Relaxed surfaces of SbBr4 (Fd-3m)

Miller indices refer to the conventional cell with roughly a = 11.0 Å. A slab's termination, or an adsorbate's site, needn't be the most stable one. Unless it was free, the lattice is the bulk crystal's, which may come from another functional.

A (311) slab (32 Br and 8 Sb atoms), relaxed in r2SCAN+rVV10 with the first 15 atoms held:
40
Lattice="7.8697 0 0 -3.9349 13.0505 0 0 0 27.8979" pbc="T T F"
Sb 5.902 0.593 11.827
Br -1.967 11.202 12.125
Br 0.115 4.711 12.32
Br 3.82 4.711 12.32
Br 1.967 11.133 12.271
Br 1.967 1.918 13.9
Br 0.115 8.339 13.851
Br 3.82 8.339 13.851
Br 5.902 1.849 14.047
Sb -1.967 12.457 14.344
Sb -1.967 7.712 15.183
Br 1.967 5.27 15.48
Br 5.902 5.201 15.627
Br 0.115 11.83 15.676
Br 3.82 11.83 15.676
Br 1.967 11.932 5.812
Br -0.518 6.865 6.827
Br 4.452 6.865 6.827
Sb 1.967 10.028 7.44
Sb 1.967 6.313 7.52
Br 1.967 3.9 8.21
Br 0.041 10.803 8.851
Br 3.894 10.803 8.851
Br 5.902 4.059 8.95
Br 1.967 7.323 9.831
Br -1.967 7.842 10.419
Br 0.153 1.222 10.562
Br 3.782 1.222 10.562
Sb 5.902 5.4 11.05
Br -1.967 9.008 17.318
Br -0.529 2.15 17.47
Br 4.463 2.15 17.47
Br 1.967 8.364 17.642
Br 1.967 11.548 17.732
Sb 1.967 5.911 17.97
Sb 1.967 1.72 18.165
Br -0.434 5.731 18.972
Br 4.369 5.731 18.972
Br -1.967 12.405 18.987
Br 1.967 2.871 20.38

A (331) slab (32 Br and 8 Sb atoms), relaxed in r2SCAN+rVV10 with the first 20 atoms held:
40
Lattice="7.8697 0 0 3.9349 17.1517 0 0 0 26.0298" pbc="T T F"
Br 4.049 15.425 11.081
Br 7.755 15.425 11.081
Br 5.902 6.718 11.23
Br 1.967 6.875 11.193
Sb 9.837 13.992 11.419
Sb 5.902 11.284 12.057
Br 5.902 1.407 12.247
Br 1.967 1.249 12.284
Br 3.82 9.851 12.395
Br 7.984 9.851 12.395
Br 4.049 4.592 13.635
Br 7.755 4.592 13.635
Br 5.902 13.195 13.746
Br 9.837 13.037 13.783
Sb 1.967 3.16 13.972
Sb 5.902 0.451 14.611
Br 5.902 7.568 14.837
Br 1.967 7.726 14.8
Br 4.049 16.17 14.948
Br 7.755 16.17 14.948
Br 5.902 6.223 7.382
Br 1.967 5.557 7.528
Br 3.504 8.999 8.56
Br 8.3 8.999 8.56
Sb 5.902 8.054 9.054
Br 5.902 12.11 9.661
Br 9.837 12.11 9.765
Br 4.347 3.605 9.852
Br 7.457 3.605 9.852
Sb 1.967 4.701 9.855
Sb 5.902 9.743 16.175
Br 3.522 10.839 16.177
Br 8.282 10.839 16.177
Br 5.902 2.334 16.264
Br 1.967 2.334 16.369
Sb 1.967 6.389 16.975
Br 4.365 5.445 17.47
Br 7.439 5.445 17.47
Br 5.902 8.887 18.502
Br 1.967 8.221 18.648

A (511) slab (40 Br and 10 Sb atoms), relaxed in r2SCAN+rVV10 with the first 20 atoms held:
50
Lattice="7.8697 0 0 -3.9349 20.4461 0 0 0 26.2784" pbc="T T F"
Sb 5.902 4.922 11.265
Br -1.967 10.892 11.424
Br 0.115 0.779 11.455
Br 3.82 0.779 11.455
Br 1.967 10.848 11.58
Br -1.967 14.899 12.557
Br 0.115 4.522 12.682
Br 3.82 4.522 12.682
Br 1.967 14.855 12.713
Sb 5.902 0.379 12.871
Sb -1.967 12.495 13.407
Br 0.115 8.352 13.597
Br 3.82 8.352 13.597
Br -1.967 18.465 13.566
Br 1.967 18.421 13.721
Br 1.967 2.025 14.699
Br 0.115 12.094 14.824
Br 3.82 12.094 14.824
Br 5.902 1.981 14.855
Sb 5.902 7.951 15.013
Br -0.522 6.143 7.122
Br 4.457 6.143 7.122
Br 1.967 16.368 7.352
Sb 1.967 5.918 7.926
Br 1.967 20.025 8.297
Br 1.967 3.66 9.017
Br -0.109 13.604 9.346
Br 4.044 13.604 9.346
Br 5.902 3.305 9.357
Sb 1.967 17.781 9.408
Br 1.967 7.325 10.007
Br -0.539 17.52 10.153
Br 4.474 17.52 10.153
Br 5.902 7.333 10.524
Sb 1.967 13.242 10.744
Sb -1.967 20.077 15.535
Br 5.902 5.541 15.754
Br 0.539 15.8 16.125
Br 3.396 15.8 16.125
Br 1.967 5.549 16.271
Br 5.902 9.568 16.921
Sb -1.967 15.539 16.87
Br 0.109 19.715 16.932
Br 3.826 19.715 16.932
Br 1.967 9.214 17.261
Br -1.967 13.295 17.982
Sb 1.967 6.955 18.353
Br -1.967 16.952 18.927
Br -0.522 6.731 19.156
Br 4.457 6.731 19.156

A (211) slab (40 Br and 10 Sb atoms), relaxed in r2SCAN+rVV10 with the first 26 atoms held:
50
Lattice="7.8697 0 0 0 19.2768 0 0 0 28.1752" pbc="T T F"
Br 1.967 11.198 11.684
Br 5.902 1.747 11.816
Br 5.902 11.105 11.816
Sb 5.902 13.654 11.816
Sb 5.902 18.474 11.816
Br 1.967 1.653 11.948
Br 4.049 8.079 12.886
Br 7.755 8.079 12.886
Br 0.115 17.624 13.018
Br 3.82 17.624 13.018
Br 5.902 4.772 13.955
Br 1.967 4.679 14.088
Sb 1.967 7.229 14.088
Sb 1.967 12.048 14.088
Br 1.967 14.598 14.088
Br 5.902 14.504 14.22
Br 0.115 1.653 15.157
Br 3.82 1.653 15.157
Br 4.049 11.198 15.29
Br 7.755 11.198 15.29
Br 1.967 17.624 16.227
Sb 5.902 0.803 16.359
Sb 5.902 5.622 16.359
Br 5.902 8.172 16.359
Br 5.902 17.53 16.359
Br 1.967 8.079 16.492
Br 1.967 4.643 7.355
Br 0.113 1.32 8.622
Br 3.821 1.32 8.622
Br 1.967 15.855 8.976
Br 5.902 17.527 9.486
Br 1.967 7.697 9.579
Sb 1.967 5.202 9.778
Sb 1.967 0.177 9.869
Br 4.467 4.833 10.476
Br 7.338 4.833 10.476
Br 0.04 14.528 10.588
Br 3.895 14.528 10.588
Br 0.04 4.749 17.587
Br 3.895 4.749 17.587
Br 4.467 14.443 17.699
Br 7.338 14.443 17.699
Sb 1.967 19.1 18.307
Sb 1.967 14.074 18.397
Br 1.967 11.58 18.596
Br 5.902 1.75 18.689
Br 1.967 3.422 19.199
Br 0.113 17.957 19.553
Br 3.821 17.957 19.553
Br 1.967 14.634 20.82
